Relaxed structures: P63/mmc TlInS2(10-10) on R-3m NaInS2(10-14)

2 cells of TlInS2(10-10) on 4 of NaInS2(10-14), with [1-210] along [20-2-1]; the film is strained by +2.8% and +2.5% in the plane and −1.8% along its normal. The learned potential PET-MAD placed the film on the substrate, for up to three pairs of terminations. DFT then relaxed up to 6 Å on each side of the interface, with the rest of the substrate held and the rest of the film rigid, and the same atoms of each slab alone.

The interface (56 In, 28 Na, 112 S and 28 Tl atoms), relaxed in r2SCAN+rVV10:
224
Lattice="0 7.9018 0 -15.2305 0 0 0 0 56" pbc="T T F"
S -13.322 6.941 6.772
S -9.515 6.941 6.772
S -5.707 6.941 6.772
S -1.899 6.941 6.772
Na -15.227 4.764 6.932
Na -11.42 4.764 6.932
Na -7.612 4.764 6.932
Na -3.805 4.764 6.932
S -13.328 2.556 7.071
S -9.521 2.556 7.071
S -5.713 2.556 7.071
S -1.905 2.556 7.071
In -15.228 0.693 7.207
In -11.42 0.693 7.207
In -7.612 0.693 7.207
In -3.805 0.693 7.207
S -11.423 0.837 9.743
S -7.615 0.837 9.743
S -3.807 0.837 9.743
S 0 0.837 9.743
In -13.327 2.686 9.72
In -9.519 2.686 9.72
In -5.711 2.686 9.72
In -1.904 2.686 9.72
Na -13.327 6.601 9.681
Na -9.519 6.601 9.681
Na -5.711 6.601 9.681
Na -1.904 6.601 9.681
S -11.423 4.488 9.812
S -7.615 4.488 9.812
S -3.808 4.488 9.812
S 0 4.488 9.812
S -13.327 2.686 12.379
S -9.519 2.686 12.379
S -5.711 2.686 12.379
S -1.904 2.686 12.379
Na -11.423 0.563 12.478
Na -7.615 0.563 12.478
Na -3.808 0.563 12.478
Na 0 0.563 12.478
In -11.423 4.514 12.478
In -7.615 4.514 12.478
In -3.808 4.514 12.478
In 0 4.514 12.478
S -13.327 6.342 12.577
S -9.519 6.342 12.577
S -5.711 6.342 12.577
S -1.904 6.342 12.577
S -11.423 4.521 15.119
S -7.615 4.521 15.119
S -3.808 4.521 15.119
S 0 4.521 15.119
Na -13.327 2.398 15.218
Na -9.519 2.398 15.218
Na -5.711 2.398 15.218
Na -1.904 2.398 15.218
In -13.327 6.348 15.218
In -9.519 6.348 15.218
In -5.711 6.348 15.218
In -1.904 6.348 15.218
S -11.423 0.275 15.317
S -7.615 0.275 15.317
S -3.808 0.275 15.317
S 0 0.275 15.317
S -13.327 6.355 17.859
S -9.519 6.355 17.859
S -5.711 6.355 17.859
S -1.904 6.355 17.859
In -11.423 0.281 17.958
In -7.615 0.281 17.958
In -3.808 0.281 17.958
In 0 0.281 17.958
Na -11.423 4.232 17.958
Na -7.615 4.232 17.958
Na -3.808 4.232 17.958
Na 0 4.232 17.958
S -13.327 2.109 18.057
S -9.519 2.109 18.057
S -5.711 2.109 18.057
S -1.904 2.109 18.057
S -11.413 0.306 20.62
S -7.629 0.307 20.623
S -3.813 0.29 20.618
S 0.001 0.289 20.616
In -13.336 2.119 20.712
In -9.522 2.137 20.688
In -5.707 2.119 20.716
In -1.906 2.08 20.701
S -3.785 3.947 20.671
S -0.031 3.947 20.666
Na -13.334 6.068 20.739
Na -9.522 6.068 20.71
Na -5.71 6.068 20.749
S -11.417 3.934 20.832
S -7.627 3.933 20.84
Na -1.906 6.096 20.77
In -3.769 4.06 23.206
In -0.046 4.061 23.2
S -13.424 2.184 23.34
S -5.622 2.182 23.348
Na -11.561 0.002 23.428
Na -7.49 0.001 23.431
S -9.527 2.193 23.438
S -1.907 2.203 23.374
In -11.559 4.011 23.491
In -7.491 4.008 23.502
S -9.527 5.75 23.545
Na -3.79 0.003 23.583
Na -0.021 0.004 23.586
S -13.435 5.749 23.571
S -5.611 5.746 23.591
S -1.906 5.726 23.683
S -12.161 0.014 26.162
S -6.953 0.014 26.169
Tl -9.55 1.809 26.161
S -11.78 3.917 26.239
S -7.319 3.915 26.238
Tl -9.549 6.059 26.21
In -13.191 5.92 27.34
In -5.913 5.922 27.341
In -13.188 1.956 27.405
In -5.917 1.958 27.409
S -14.721 3.943 28.146
S -4.388 3.951 28.154
S -14.833 7.887 28.335
S -4.276 7.897 28.336
Tl -9.566 3.939 28.691
Tl -9.554 7.883 28.826
Tl -1.941 1.981 29.176
Tl -1.938 5.903 29.2
S -7.186 5.917 29.548
S -11.922 1.972 29.588
S -7.192 1.975 29.587
S -11.925 5.914 29.55
In -13.409 3.937 30.565
In -5.707 3.958 30.567
In -13.428 7.878 30.567
In -5.689 7.9 30.567
S -14.81 1.944 31.652
Tl -9.564 1.969 31.666
S -4.301 1.989 31.653
S -14.81 5.894 31.652
Tl -9.564 5.92 31.666
S -4.301 5.94 31.653
S -11.914 0.016 32.734
S -7.198 3.919 32.733
Tl -1.95 3.946 32.717
S -11.914 3.967 32.734
S -7.198 7.87 32.733
Tl -1.95 7.897 32.717
In -13.364 1.964 33.826
In -5.752 1.965 33.826
In -13.364 5.915 33.826
In -5.752 5.916 33.826
S -4.301 0.014 34.919
S -14.81 3.919 34.919
Tl -9.564 3.944 34.933
S -4.301 3.965 34.919
S -14.81 7.87 34.919
Tl -9.564 7.895 34.933
S -7.198 1.944 36
S -11.914 1.992 36.001
Tl -1.95 1.97 35.984
S -11.914 5.943 36.001
S -7.198 5.894 36
Tl -1.95 5.921 35.984
In -13.364 3.94 37.093
In -5.752 3.941 37.093
In -13.364 7.891 37.093
In -5.752 7.892 37.093
S -14.81 1.944 38.186
Tl -9.564 1.969 38.2
S -4.301 1.989 38.186
S -14.81 5.894 38.186
Tl -9.564 5.92 38.2
S -4.301 5.94 38.186
S -11.914 0.016 39.268
S -7.198 3.919 39.267
Tl -1.95 3.946 39.251
S -11.914 3.967 39.268
S -7.198 7.87 39.267
Tl -1.95 7.897 39.251
In -13.364 1.964 40.36
In -5.752 1.965 40.36
In -13.364 5.915 40.36
In -5.752 5.916 40.36
S -4.301 0.014 41.453
S -14.81 3.919 41.453
Tl -9.564 3.944 41.467
S -4.301 3.965 41.453
S -14.81 7.87 41.453
Tl -9.564 7.895 41.467
S -7.198 1.944 42.534
S -11.914 1.992 42.534
Tl -1.95 1.97 42.518
S -11.914 5.943 42.534
S -7.198 5.894 42.534
Tl -1.95 5.921 42.518
In -13.343 0.003 43.605
In -5.771 3.931 43.605
In -13.343 3.954 43.605
In -5.771 7.882 43.605
S -14.918 1.966 44.544
S -4.202 1.965 44.547
S -14.918 5.916 44.544
S -4.202 5.916 44.547
Tl -9.559 1.962 45.101
Tl -9.559 5.913 45.101
Tl -1.946 3.943 45.728
Tl -1.946 7.894 45.728
S -12.136 3.948 45.957
S -6.982 3.94 45.955
S -12.136 7.899 45.957
S -6.982 7.891 45.955
In -13.772 1.968 46.761
In -5.345 1.968 46.768
In -13.772 5.919 46.761
In -5.345 5.919 46.768
S -14.964 3.937 48.008
S -4.16 3.944 48.017
S -14.964 7.888 48.008
S -4.16 7.894 48.017
Tl -1.934 1.97 49.194
Tl -1.934 5.921 49.194

The strained slab of P63/mmc TlInS2(10-10) alone (28 In, 56 S and 28 Tl atoms), relaxed in r2SCAN+rVV10:
112
Lattice="0 7.9018 0 -15.2305 0 0 0 0 38.4" pbc="T T F"
Tl -9.562 2.014 7.203
Tl -9.563 5.964 7.201
S -11.815 3.932 8.282
S -7.313 3.925 8.285
S -11.819 7.883 8.283
S -7.312 7.876 8.283
In -13.008 1.964 9.525
In -6.121 1.961 9.527
In -13.009 5.914 9.525
In -6.121 5.914 9.527
S -4.476 0.003 10.353
S -14.652 3.944 10.351
S -4.478 3.954 10.351
S -14.651 7.894 10.351
Tl -9.564 3.945 10.593
Tl -9.564 7.897 10.591
Tl -1.947 1.965 11.261
Tl -1.951 5.915 11.261
S -11.83 1.967 11.737
S -7.298 1.969 11.739
S -11.83 5.918 11.737
S -7.299 5.92 11.739
In -5.732 0.004 12.689
In -13.397 3.933 12.689
In -5.732 3.955 12.689
In -13.397 7.884 12.689
S -14.817 1.946 13.762
Tl -9.57 1.971 13.776
S -4.307 1.992 13.762
S -14.817 5.897 13.762
Tl -9.57 5.922 13.776
S -4.307 5.943 13.762
S -11.92 0.019 14.844
S -7.204 3.921 14.843
Tl -1.956 3.948 14.827
S -11.92 3.969 14.844
S -7.204 7.872 14.843
Tl -1.956 7.899 14.827
In -13.37 1.967 15.936
In -5.758 1.968 15.936
In -13.37 5.918 15.936
In -5.758 5.919 15.936
S -4.307 0.016 17.029
S -14.817 3.921 17.029
Tl -9.57 3.947 17.043
S -4.307 3.967 17.029
S -14.817 7.872 17.029
Tl -9.57 7.898 17.043
S -7.204 1.946 18.11
S -11.92 1.994 18.111
Tl -1.956 1.973 18.094
S -11.92 5.945 18.111
S -7.204 5.897 18.11
Tl -1.956 5.924 18.094
In -13.37 3.942 19.203
In -5.758 3.943 19.203
In -13.37 7.893 19.203
In -5.758 7.894 19.203
S -14.817 1.946 20.296
Tl -9.57 1.971 20.31
S -4.307 1.992 20.296
S -14.817 5.897 20.296
Tl -9.57 5.922 20.31
S -4.307 5.943 20.296
S -11.92 0.019 21.377
S -7.204 3.921 21.377
Tl -1.956 3.948 21.361
S -11.92 3.969 21.377
S -7.204 7.872 21.377
Tl -1.956 7.899 21.361
In -13.37 1.967 22.47
In -5.758 1.968 22.469
In -13.37 5.918 22.47
In -5.758 5.919 22.469
S -4.307 0.016 23.563
S -14.817 3.921 23.562
Tl -9.57 3.947 23.576
S -4.307 3.967 23.563
S -14.817 7.872 23.562
Tl -9.57 7.898 23.576
S -7.204 1.946 24.643
S -11.92 1.994 24.644
Tl -1.956 1.973 24.628
S -11.92 5.945 24.644
S -7.204 5.897 24.643
Tl -1.956 5.924 24.628
In -13.349 0.005 25.714
In -5.778 3.934 25.715
In -13.349 3.956 25.714
In -5.778 7.884 25.715
S -14.924 1.968 26.654
S -4.209 1.967 26.656
S -14.924 5.919 26.654
S -4.209 5.918 26.656
Tl -9.566 1.965 27.211
Tl -9.566 5.916 27.211
Tl -1.952 3.946 27.837
Tl -1.952 7.897 27.837
S -12.143 0 28.067
S -6.988 3.942 28.065
S -12.143 3.951 28.067
S -6.988 7.893 28.065
In -13.779 1.97 28.871
In -5.351 1.97 28.878
In -13.779 5.921 28.871
In -5.351 5.921 28.878
S -14.97 3.939 30.117
S -4.167 3.946 30.127
S -14.97 7.89 30.117
S -4.167 7.897 30.127
Tl -1.941 1.972 31.304
Tl -1.941 5.923 31.304

The interface (56 In, 28 Na, 112 S and 28 Tl atoms), relaxed in r2SCAN+rVV10:
224
Lattice="0 7.9018 0 -15.2305 0 0 0 0 57.6" pbc="T T F"
S -13.322 6.941 7.021
S -9.515 6.941 7.021
S -5.707 6.941 7.021
S -1.899 6.941 7.021
Na -15.227 4.764 7.181
Na -11.42 4.764 7.181
Na -7.612 4.764 7.181
Na -3.805 4.764 7.181
S -13.328 2.556 7.32
S -9.521 2.556 7.32
S -5.713 2.556 7.32
S -1.905 2.556 7.32
In -15.228 0.693 7.457
In -11.42 0.693 7.457
In -7.612 0.693 7.457
In -3.805 0.693 7.457
Na -13.327 6.601 9.93
Na -9.519 6.601 9.93
Na -5.711 6.601 9.93
Na -1.904 6.601 9.93
S -11.423 0.837 9.992
S -7.615 0.837 9.992
S -3.807 0.837 9.992
S 0 0.837 9.992
In -13.327 2.686 9.969
In -9.519 2.686 9.969
In -5.711 2.686 9.969
In -1.904 2.686 9.969
S -11.423 4.488 10.061
S -7.615 4.488 10.061
S -3.808 4.488 10.061
S 0 4.488 10.061
S -13.327 2.686 12.628
S -9.519 2.686 12.628
S -5.711 2.686 12.628
S -1.904 2.686 12.628
Na -11.423 0.563 12.727
Na -7.615 0.563 12.727
Na -3.808 0.563 12.727
Na 0 0.563 12.727
In -11.423 4.514 12.727
In -7.615 4.514 12.727
In -3.808 4.514 12.727
In 0 4.514 12.727
S -13.327 6.342 12.826
S -9.519 6.342 12.826
S -5.711 6.342 12.826
S -1.904 6.342 12.826
S -11.423 4.521 15.368
S -7.615 4.521 15.368
S -3.808 4.521 15.368
S 0 4.521 15.368
Na -13.327 2.398 15.467
Na -9.519 2.398 15.467
Na -5.711 2.398 15.467
Na -1.904 2.398 15.467
In -13.327 6.348 15.467
In -9.519 6.348 15.467
In -5.711 6.348 15.467
In -1.904 6.348 15.467
S -11.423 0.275 15.566
S -7.615 0.275 15.566
S -3.808 0.275 15.566
S 0 0.275 15.566
S -13.327 6.355 18.108
S -9.519 6.355 18.108
S -5.711 6.355 18.108
S -1.904 6.355 18.108
In -11.423 0.281 18.207
In -7.615 0.281 18.207
In -3.808 0.281 18.207
In 0 0.281 18.207
Na -11.423 4.232 18.207
Na -7.615 4.232 18.207
Na -3.808 4.232 18.207
Na 0 4.232 18.207
S -13.327 2.109 18.306
S -9.519 2.109 18.306
S -5.711 2.109 18.306
S -1.904 2.109 18.306
S -11.433 0.284 20.849
S -7.588 0.3 20.821
S -3.803 0.303 20.899
S -0.022 0.295 20.878
In -13.329 2.079 20.944
In -9.527 2.11 20.935
In -5.687 2.123 20.943
S -11.471 3.954 20.867
Na -9.525 6.066 20.933
In -1.915 2.112 20.99
S -0.022 3.951 20.973
Na -13.335 6.096 21.008
Na -5.683 6.069 20.976
Na -1.929 6.073 21.046
S -7.564 3.93 21.074
S -3.791 3.924 21.138
In -11.457 4.079 23.373
S -9.609 2.175 23.508
In -15.192 4.04 23.508
Na -7.735 7.897 23.492
S -13.31 2.203 23.598
Na -15.166 0.004 23.729
S -5.655 2.135 23.707
S -1.81 2.183 23.733
In -7.723 4.021 23.688
S -9.615 5.789 23.7
In -3.761 3.965 23.839
S -5.636 5.796 23.83
Na -11.414 0.02 23.903
Na -3.736 0.025 23.919
S -13.341 5.721 23.942
S -1.837 5.74 24.012
S -7.591 0.02 26.096
S -7.672 3.911 26.219
In -5.981 1.959 26.399
Tl -10.629 4.005 26.426
In -6.018 5.916 26.385
S -4.072 3.86 26.538
S -4.027 7.886 26.937
Tl -1.925 5.837 27.077
Tl -2.007 1.987 27.415
Tl -8.803 0.07 28.492
S -11.32 1.873 28.464
S -11.07 5.804 28.64
S -6.308 2.005 28.927
S -6.301 5.858 28.895
In -4.801 7.869 29.637
In -4.856 3.935 29.837
In -12.271 7.834 29.843
In -12.246 3.845 29.855
S -3.236 1.96 30.545
S -3.283 5.888 30.637
S -13.817 5.885 30.728
S -13.85 1.928 30.799
Tl -8.698 5.772 30.869
Tl -8.463 1.977 31.049
Tl -0.953 3.916 31.702
Tl -0.912 7.848 31.709
S -6.146 7.883 31.919
S -10.915 3.881 32.001
S -6.172 3.911 32.023
S -10.889 7.841 31.967
In -12.365 1.929 32.99
In -4.753 1.928 32.99
In -12.365 5.88 32.99
In -4.753 5.879 32.99
S -13.811 3.925 34.083
Tl -8.565 3.9 34.097
S -3.302 3.879 34.083
S -3.302 7.83 34.083
S -13.811 7.876 34.083
Tl -8.565 7.851 34.097
Tl -0.951 1.923 35.148
Tl -0.951 5.874 35.148
S -10.915 1.902 35.165
S -6.199 1.95 35.164
S -10.915 5.853 35.165
S -6.199 5.901 35.164
In -12.365 3.904 36.257
In -4.753 3.903 36.257
In -12.365 7.855 36.257
In -4.753 7.854 36.257
S -13.811 1.95 37.35
S -13.811 5.901 37.35
Tl -8.565 1.924 37.364
S -3.302 1.904 37.35
Tl -8.565 5.875 37.364
S -3.302 5.855 37.35
S -10.915 3.877 38.431
S -6.199 3.925 38.431
Tl -0.951 3.898 38.415
S -10.915 7.828 38.431
Tl -0.951 7.849 38.415
S -6.199 7.876 38.431
In -12.365 1.929 39.524
In -4.753 1.928 39.524
In -12.365 5.88 39.524
In -4.753 5.879 39.524
S -13.811 3.925 40.617
Tl -8.565 3.9 40.631
S -3.302 3.879 40.617
S -3.302 7.83 40.617
S -13.811 7.876 40.617
Tl -8.565 7.851 40.631
S -10.915 1.902 41.698
S -6.199 1.95 41.698
Tl -0.951 1.923 41.682
S -10.915 5.853 41.698
S -6.199 5.901 41.698
Tl -0.951 5.874 41.682
In -12.365 3.904 42.791
In -4.753 3.903 42.79
In -12.365 7.855 42.791
In -4.753 7.854 42.79
S -13.811 1.95 43.883
Tl -8.565 1.924 43.898
S -3.302 1.904 43.884
S -13.811 5.901 43.883
Tl -8.565 5.875 43.898
S -3.302 5.855 43.884
S -10.972 3.872 45.046
S -6.192 3.901 45.036
Tl -1.13 3.908 45.031
S -10.972 7.823 45.046
S -6.192 7.852 45.036
Tl -1.13 7.859 45.031
In -4.595 1.931 46.036
In -4.595 5.882 46.036
In -12.466 1.936 46.074
In -12.466 5.887 46.074
S -14.055 0.028 47.094
S -14.055 3.979 47.094
S -3.505 3.905 47.27
S -3.505 7.856 47.27
Tl -9.062 3.795 47.471
Tl -9.062 7.746 47.471
S -11.082 1.742 48.268
S -11.082 5.693 48.268
Tl -0.987 2.118 48.548
Tl -0.987 6.069 48.548
In -12.955 0.401 49.356
In -12.955 4.351 49.356
S -13.843 2.398 50.563
S -13.843 6.349 50.563

The strained slab of P63/mmc TlInS2(10-10) alone (28 In, 56 S and 28 Tl atoms), relaxed in r2SCAN+rVV10:
112
Lattice="0 7.9018 0 -15.2305 0 0 0 0 38.4" pbc="T T F"
S -6.221 0.447 6.537
S -6.221 4.398 6.539
In -5.352 2.397 7.75
In -5.35 6.348 7.75
Tl -8.574 0.146 8.596
Tl -8.575 4.097 8.598
S -3.46 3.707 8.829
S -3.458 7.656 8.83
Tl -1.527 1.786 9.679
Tl -1.527 5.735 9.68
S -10.92 1.964 9.927
S -10.919 5.915 9.926
S -6.429 2.005 10.03
S -6.428 5.956 10.03
In -4.827 3.913 11.042
In -4.826 7.865 11.042
In -12.036 3.937 11.139
In -12.036 7.887 11.139
S -13.697 1.942 12.04
S -13.698 5.892 12.041
S -3.334 1.907 12.063
S -3.335 5.857 12.062
Tl -8.628 1.958 12.179
Tl -8.627 5.909 12.179
Tl -0.796 3.913 13.066
Tl -0.795 7.858 13.067
S -6.186 3.93 13.238
S -6.186 7.881 13.238
S -10.84 3.914 13.363
S -10.84 7.864 13.363
In -12.362 1.937 14.319
In -4.75 1.936 14.319
In -12.362 5.888 14.319
In -4.75 5.887 14.319
S -13.809 3.934 15.412
Tl -8.562 3.908 15.426
S -3.299 3.888 15.412
S -3.299 7.839 15.412
S -13.809 7.885 15.412
Tl -8.562 7.859 15.426
S -10.912 1.91 16.494
Tl -0.948 1.931 16.477
S -6.196 1.958 16.493
S -10.912 5.861 16.494
S -6.196 5.909 16.493
Tl -0.948 5.882 16.477
In -12.362 3.913 17.586
In -4.75 3.912 17.586
In -12.362 7.864 17.586
In -4.75 7.863 17.586
Tl -8.562 1.933 18.693
S -3.299 1.912 18.679
S -13.809 1.958 18.679
S -13.809 5.909 18.679
Tl -8.562 5.884 18.693
S -3.299 5.863 18.679
Tl -0.948 3.907 19.744
Tl -0.948 7.858 19.744
S -10.912 3.885 19.76
S -6.196 3.934 19.76
S -10.912 7.837 19.76
S -6.196 7.885 19.76
In -12.362 1.937 20.853
In -4.75 1.936 20.853
In -12.362 5.888 20.853
In -4.75 5.887 20.853
S -13.809 3.934 21.945
S -3.299 3.888 21.946
S -3.299 7.839 21.946
S -13.809 7.885 21.945
Tl -8.562 3.908 21.96
Tl -8.562 7.859 21.96
S -10.912 1.91 23.027
Tl -0.948 1.931 23.011
S -6.196 1.958 23.026
S -10.912 5.861 23.027
S -6.196 5.909 23.026
Tl -0.948 5.882 23.011
In -12.362 3.913 24.119
In -4.75 3.912 24.119
In -12.362 7.864 24.119
In -4.75 7.863 24.119
Tl -8.562 1.933 25.226
S -3.299 1.912 25.213
S -13.809 1.958 25.212
S -13.809 5.909 25.212
Tl -8.562 5.884 25.226
S -3.299 5.863 25.213
S -10.969 3.881 26.375
S -6.189 3.91 26.365
Tl -1.128 3.917 26.36
S -10.969 7.831 26.375
S -6.189 7.861 26.365
Tl -1.128 7.867 26.36
In -12.463 1.945 27.403
In -4.593 1.939 27.365
In -12.463 5.896 27.403
In -4.593 5.89 27.365
S -14.052 0.037 28.423
S -14.052 3.988 28.423
S -3.502 3.914 28.599
S -3.502 7.865 28.599
Tl -9.059 3.804 28.8
Tl -9.059 7.755 28.8
S -11.079 1.75 29.597
S -11.079 5.701 29.597
Tl -0.984 2.127 29.877
Tl -0.984 6.077 29.877
In -12.952 0.409 30.684
In -12.952 4.36 30.684
S -13.84 2.407 31.892
S -13.84 6.358 31.892
